Relaxed structures: Ia-3 Sc2O3(110) on Pmc21 ScAlN2(110) [wurtzite (10-10)]

1 cell of Sc2O3(110) on 2 of ScAlN2(110), with [1-1-1] along [1-11]; the film is strained by +0.3% and −2.5% in the plane and +1.0% along its normal. The learned potential PET-MAD placed the film on the substrate, for up to three pairs of terminations. DFT then relaxed up to 6 Å on each side of the interface, with the rest of the substrate held and the rest of the film rigid, and the same atoms of each slab alone.

The strained slab of Ia-3 Sc2O3(110) alone (72 O and 48 Sc atoms), relaxed in r2SCAN+rVV10:
120
Lattice="4.9339 6.7844 0 -4.9339 6.7844 0 0 0 33.6" pbc="T T F"
O 3.468 5.01 6.945
O -3.431 5.446 7.049
O -0.765 8.601 7.011
O -1.336 2.005 7.136
Sc -2.211 3.832 7.094
O -0.812 5.141 7.348
Sc -1.964 6.936 7.294
Sc 2.976 6.888 7.287
O -3.393 8.308 7.371
Sc -2.221 10.006 7.464
O 1.436 6.976 8.506
Sc 0.17 11.78 8.502
Sc 0.157 1.874 8.746
O 1.581 10.133 8.657
O 1.121 3.7 8.81
Sc 0.151 8.603 8.842
O 4.118 6.766 8.92
Sc 0.137 5.439 9.148
O -1.243 7.088 9.197
O -1.131 10.218 9.185
Sc 2.612 7.17 10.391
O -3.446 8.369 10.436
O 1.045 12.088 10.433
O -1.164 2.148 10.502
Sc 2.254 3.51 10.621
Sc 2.238 10.309 10.644
O -1.164 4.895 10.728
O 1.516 5.471 10.796
O 1.082 8.511 10.788
Sc -2.359 6.683 10.886
O -1.162 10.382 12.028
Sc 0.11 1.598 12.099
O 3.643 6.756 12.107
O -0.838 7.082 12.286
O 1.093 3.365 12.431
Sc 0.127 5.223 12.358
Sc 0.127 12.009 12.358
Sc 0.144 8.85 12.617
O 1.545 10.475 12.61
O -3.517 6.849 12.69
Sc 2.593 3.76 13.856
O -1.246 4.983 13.942
O -0.805 1.911 13.956
O 1.422 5.54 14.011
Sc -2.004 6.922 14.116
Sc 2.954 6.92 14.116
O 1.417 8.299 14.219
O -1.243 8.861 14.289
O -0.809 11.922 14.275
Sc -2.34 3.296 14.372
O -3.514 6.991 15.542
O 1.538 3.363 15.617
Sc 0.143 4.989 15.611
O 1.097 10.48 15.798
Sc 0.126 1.831 15.871
O -0.841 6.752 15.947
Sc 0.127 8.618 15.871
O 3.649 7.086 16.125
Sc 0.11 12.243 16.131
O -1.166 3.454 16.201
Sc -2.339 7.152 17.37
O 1.061 5.31 17.469
O 1.497 8.37 17.455
O -1.164 8.932 17.524
Sc 2.23 3.527 17.627
Sc 2.257 10.311 17.627
O -1.17 11.692 17.731
O 1.06 1.752 17.786
O -3.433 5.465 17.802
Sc 2.596 6.687 17.887
O -1.162 3.597 19.054
O -1.291 6.756 19.134
Sc 0.11 8.382 19.125
O 4.096 7.082 19.312
Sc 0.127 5.224 19.385
Sc 0.127 12.007 19.385
O 1.093 10.149 19.457
Sc 0.144 2.066 19.643
O 1.545 3.691 19.637
O 1.417 6.849 19.716
Sc -2.341 3.76 20.883
O -3.512 5.54 21.037
O -0.805 8.695 20.983
O -1.246 11.768 20.969
Sc -1.979 6.92 21.142
Sc 2.93 6.922 21.142
O -3.517 8.299 21.245
O -1.243 2.077 21.315
O -0.809 5.138 21.301
Sc -2.34 10.08 21.399
O 1.422 6.965 22.544
O 1.539 10.143 22.619
Sc 0.15 11.763 22.614
O 1.1 3.694 22.826
Sc 0.139 1.841 22.868
O 4.115 6.751 22.945
Sc 0.122 8.61 22.852
Sc 0.117 5.472 23.102
O -1.28 7.087 23.159
O -1.171 10.238 23.234
O -3.819 5.315 24.439
Sc 2.663 7.144 24.385
O -1.165 2.152 24.471
O -3.409 8.377 24.496
Sc 2.252 10.304 24.64
Sc 2.258 3.516 24.728
O 1.07 8.515 24.723
O -1.157 4.943 24.758
O 1.507 5.459 24.814
Sc -2.29 6.728 25.058
Sc 0.165 1.528 26.049
O 3.704 6.745 26.061
O -1.168 10.35 26.076
Sc 0.15 5.215 26.216
Sc 0.171 12.034 26.223
Sc 0.118 8.929 26.404
O 0.783 3.38 26.478
O -0.682 7.056 26.46
O 1.491 10.394 26.569
O -3.574 6.812 26.653

The interface (28 Al, 56 N, 72 O and 76 Sc atoms), relaxed in r2SCAN+rVV10:
232
Lattice="4.9339 6.7844 0 -4.9339 6.7844 0 0 0 53.76" pbc="T T F"
Sc -2.418 4.677 6.949
Sc 2.516 4.677 6.949
N -0.53 1.122 7.066
N -0.437 4.73 7.108
N -0.53 7.907 7.066
N -0.437 11.514 7.108
Al -2.266 8.007 7.431
Al 2.668 8.007 7.431
Sc -0.011 2.88 7.939
N -2.999 6.409 7.882
Al 0.035 6.357 7.915
N 1.935 6.409 7.882
Sc -0.011 9.665 7.939
Al 0.035 13.141 7.915
N -2.77 9.681 8.044
N 2.164 9.681 8.044
Sc -2.479 6.293 9.909
Sc 2.455 6.293 9.909
N -0.327 6.376 9.878
N 4.607 6.376 9.878
N -0.497 2.753 9.967
N -0.498 9.538 9.967
Al -2.368 9.657 9.961
Al 2.566 9.657 9.961
Al 0.078 1.21 10.841
Al 0.078 7.995 10.841
N -2.964 8.082 10.771
N 1.969 8.082 10.771
N -2.776 4.477 10.929
Sc -0.01 4.517 10.884
N 2.157 4.477 10.929
Sc -0.01 11.301 10.884
N -0.308 1.225 12.746
N -0.308 8.01 12.746
Al -2.375 4.495 12.814
Al 2.559 4.495 12.814
Sc -2.47 7.968 12.769
Sc 2.464 7.968 12.769
N -0.497 4.391 12.873
N -0.497 11.176 12.873
Al 0.092 2.847 13.74
N 1.97 2.951 13.682
Al 0.092 9.631 13.74
N 1.97 9.735 13.682
N -2.775 6.117 13.809
N 2.159 6.117 13.809
Sc -0.003 6.158 13.785
Sc -0.003 12.943 13.785
N -0.308 2.852 15.642
N -0.308 9.636 15.642
Al -2.375 6.121 15.711
Al 2.559 6.121 15.711
Sc -2.47 9.594 15.665
Sc 2.464 9.594 15.665
N -0.497 6.018 15.769
N -0.497 12.802 15.769
Al 0.092 4.473 16.636
N -2.964 4.577 16.578
N 1.97 4.577 16.578
Al 0.092 11.258 16.636
Sc -0.003 1 16.682
N -2.775 7.743 16.705
N 2.159 7.743 16.705
Sc -0.003 7.785 16.682
N -0.308 4.478 18.538
N -0.308 11.262 18.538
Sc -2.47 4.436 18.562
Sc 2.464 4.436 18.562
Al -2.375 7.748 18.607
Al 2.559 7.748 18.607
N -0.497 0.86 18.665
N -0.497 7.644 18.665
Al 0.092 6.1 19.533
N -2.964 6.203 19.474
N 1.97 6.203 19.474
Al 0.092 12.884 19.533
Sc -0.003 2.627 19.578
N -2.775 9.37 19.601
Sc -0.003 9.411 19.578
N 2.159 9.37 19.601
N -0.291 6.104 21.433
N -0.342 12.913 21.403
Sc -2.45 6.082 21.459
Sc 2.43 6.095 21.469
Al -2.363 9.385 21.501
Al 2.541 9.376 21.502
N -0.507 2.475 21.56
N -0.476 9.312 21.571
Al 0.104 0.922 22.416
N -2.82 4.225 22.436
Sc 0.024 4.231 22.443
Al 0.081 7.727 22.403
N -2.959 7.845 22.353
N 1.967 7.849 22.427
Sc -0.041 11.132 22.436
N 2.172 4.224 22.487
N -0.183 0.828 24.343
Al -2.377 4.242 24.31
N -0.453 7.753 24.256
N -0.507 4.048 24.402
Al 2.498 4.31 24.425
Sc 2.596 7.729 24.407
Sc -2.626 7.751 24.388
N -0.531 11.002 24.463
Al 0.15 9.36 24.827
N -2.712 5.848 25.246
N 1.887 9.54 25.227
Al 0.086 2.504 25.302
Sc -0.065 5.873 25.262
N 2.026 5.961 25.272
N 1.945 2.804 25.385
Sc 0.035 12.503 25.693
O -0.768 2.124 26.829
O -0.245 5.445 27.19
Sc -2.329 6.143 27.35
Sc 2.329 9.654 27.308
O -1.432 11.593 27.263
Sc -2.419 9.711 27.422
Sc 2.053 6.225 27.571
O -3.315 7.814 27.569
O 1.27 11.483 27.634
O 1.241 8.089 27.711
Sc 0.007 1.601 28.739
O 1.258 3.375 28.936
O -0.98 9.553 28.915
Sc -0.287 11.549 29.041
O -1.455 6.518 29.143
O 3.793 6.715 29.064
O -1.514 3.062 29.209
Sc -0.291 4.757 29.21
Sc 0.092 7.888 29.444
O 1.21 6.054 29.45
O 1.226 11.648 30.528
O -3.864 8.023 30.607
Sc -2.424 9.624 30.615
O 1.584 8.339 30.815
Sc -2.43 6.484 30.918
Sc 2.59 6.503 30.864
O -1.417 11.404 30.893
Sc -2.394 3.332 31.123
O -1.017 4.928 31.183
O -1.123 8.136 31.235
Sc 0.07 11.795 32.369
O 1.603 3.168 32.467
O 1.168 6.229 32.453
O 3.828 6.79 32.522
Sc 0.434 1.386 32.625
Sc 0.408 8.17 32.625
O -1.099 2.767 32.73
O -3.33 6.395 32.784
O 1.164 10.108 32.8
Sc 0.069 4.546 32.885
Sc 2.555 6.241 34.123
O -1.107 8.241 34.052
O -0.978 11.399 34.132
O -1.431 4.941 34.31
Sc -2.396 9.868 34.383
Sc 2.538 9.866 34.383
O 1.572 8.008 34.456
O 1.12 1.55 34.635
Sc -2.413 6.709 34.641
O 1.248 4.708 34.714
Sc 0.072 8.403 35.881
O -1.023 2.842 35.967
O 3.47 6.554 35.981
O 1.243 10.184 36.035
Sc -0.265 4.781 36.141
Sc -0.29 11.563 36.141
O -3.686 6.158 36.243
O -1.026 6.72 36.313
O -1.46 9.781 36.299
Sc 0.071 1.155 36.397
O 1.245 4.85 37.567
O 1.127 8.006 37.642
Sc 2.522 9.632 37.636
O -3.366 8.339 37.822
Sc -2.396 6.477 37.896
Sc 2.539 6.474 37.896
O -1.428 4.611 37.972
O 3.831 8.097 38.225
Sc -2.379 10.101 38.156
O -0.985 11.729 38.15
Sc 0.069 5.011 39.395
O -3.766 6.229 39.48
O -1.105 6.79 39.549
O 1.603 9.953 39.494
Sc 0.408 1.385 39.652
Sc 0.434 8.17 39.652
O 1.164 3.324 39.826
O 1.604 6.395 39.811
O -1.1 9.551 39.756
Sc 0.069 11.33 39.911
Sc -2.379 6.241 41.15
O 3.827 8.241 41.079
O -0.978 4.614 41.159
O 3.502 4.941 41.337
Sc -2.396 9.866 41.409
Sc 2.537 9.868 41.409
O -3.362 8.008 41.482
Sc 2.521 6.709 41.668
O 1.12 8.334 41.661
O 1.248 11.492 41.741
Sc 0.05 1.623 42.877
O 1.246 3.41 43.034
O -1.437 6.578 42.978
O -1.01 9.62 42.97
Sc -0.284 4.783 43.119
Sc -0.268 11.579 43.144
O -1.473 3.005 43.335
O 1.247 6.16 43.266
O 3.899 6.721 43.328
Sc 0.086 7.924 43.372
O -3.764 8.004 44.563
Sc -2.39 9.655 44.617
O 1.283 11.647 44.58
O 1.593 8.325 44.844
Sc -2.371 6.487 44.925
Sc 2.571 6.434 45.014
O -1.397 11.388 44.956
O -0.94 4.961 45.111
Sc -2.353 3.308 45.268
O -1.089 8.12 45.258
Sc 0.195 11.869 46.305
O 1.607 3.163 46.416
O 3.947 6.777 46.403
Sc 0.435 1.373 46.454
Sc 0.449 8.202 46.483
O 1.083 6.301 46.636
O -1.015 2.859 46.712
Sc 0.209 4.477 46.666
O -3.294 6.488 46.747
O 0.949 10.076 46.822

The strained slab of Ia-3 Sc2O3(110) alone (72 O and 48 Sc atoms), relaxed in r2SCAN+rVV10:
120
Lattice="4.9339 6.7844 0 -4.9339 6.7844 0 0 0 33.6" pbc="T T F"
O 3.776 8.289 6.932
O -1.031 4.699 7.013
O 3.18 4.933 7.118
O -3.202 8.037 7.144
Sc -2.401 6.168 7.181
Sc 2.584 9.85 7.355
Sc -2.38 9.881 7.381
Sc 2.573 6.786 7.545
O 1.185 8.359 7.545
O 1.251 11.538 7.537
Sc 0.118 1.586 8.536
O 1.251 3.369 8.839
O -1.021 9.633 8.781
Sc -0.275 4.793 8.95
O -1.46 6.57 8.87
Sc -0.269 11.575 8.874
O -1.414 3.001 9.148
O 1.245 6.159 9.121
O 3.933 6.72 9.098
Sc 0.133 7.945 9.213
O -3.804 8.003 10.439
O 1.237 11.64 10.367
Sc -2.41 9.62 10.488
Sc -2.401 6.483 10.745
Sc 2.549 6.47 10.725
O 1.595 8.343 10.653
O -1.428 11.402 10.77
Sc -2.373 3.331 10.979
O -0.984 4.951 10.979
O -1.101 8.125 11.052
Sc 0.069 11.799 12.2
O 1.603 3.172 12.299
O 1.168 6.232 12.285
O 3.828 6.794 12.354
Sc 0.434 1.389 12.457
Sc 0.408 8.173 12.457
O -1.099 2.77 12.561
O -3.33 6.399 12.616
O 1.164 10.112 12.631
Sc 0.069 4.549 12.716
O -1.107 8.244 13.884
Sc 2.555 6.244 13.955
O -0.978 11.402 13.964
O -1.431 4.944 14.142
Sc -2.396 9.871 14.215
Sc 2.538 9.869 14.215
O 1.572 8.011 14.287
O 1.12 1.553 14.467
O 1.248 4.711 14.546
Sc -2.413 6.713 14.473
Sc 0.072 8.406 15.713
O -1.023 2.845 15.799
O 3.47 6.557 15.813
O 1.243 10.187 15.867
Sc -0.265 4.784 15.972
Sc -0.29 11.566 15.972
O -3.686 6.161 16.075
O -1.026 6.723 16.145
O -1.46 9.784 16.131
Sc 0.071 1.158 16.229
O 1.245 4.853 17.399
O 1.127 8.009 17.473
Sc 2.522 9.635 17.468
Sc -2.396 6.48 17.728
Sc 2.539 6.477 17.728
O -3.366 8.342 17.654
O -1.428 4.614 17.803
Sc -2.379 10.105 17.987
O -0.985 11.733 17.982
O 3.831 8.1 18.057
Sc 0.069 5.014 19.227
O -3.766 6.232 19.311
O 1.603 9.956 19.325
O -1.105 6.794 19.38
Sc 0.408 1.389 19.484
Sc 0.435 8.174 19.483
O 1.604 6.399 19.642
O -1.1 9.554 19.588
O 1.164 3.327 19.658
Sc 0.069 11.333 19.743
O 3.827 8.244 20.91
O -0.978 4.618 20.99
Sc -2.379 6.244 20.982
O 3.502 4.944 21.169
Sc -2.396 9.869 21.241
Sc 2.537 9.871 21.241
O -3.362 8.011 21.314
Sc 2.521 6.713 21.5
O 1.12 8.337 21.493
O 1.248 11.495 21.573
Sc 0.05 1.626 22.709
O -1.437 6.582 22.809
O -1.01 9.624 22.802
O 1.246 3.414 22.866
Sc -0.284 4.786 22.95
Sc -0.268 11.583 22.976
O 1.247 6.164 23.098
O -1.473 3.008 23.167
O 3.899 6.724 23.16
Sc 0.086 7.928 23.204
O -3.764 8.007 24.395
Sc -2.39 9.659 24.448
O 1.283 11.651 24.412
O 1.593 8.328 24.676
Sc 2.571 6.437 24.846
Sc -2.371 6.49 24.757
O -1.397 11.391 24.788
O -0.94 4.964 24.943
Sc -2.353 3.311 25.1
O -1.089 8.123 25.09
Sc 0.195 11.872 26.136
O 1.607 3.166 26.248
O 3.947 6.78 26.234
Sc 0.435 1.377 26.286
Sc 0.449 8.205 26.315
O -1.015 2.862 26.544
Sc 0.209 4.481 26.497
O 1.083 6.305 26.468
O -3.294 6.491 26.578
O 0.949 10.079 26.654
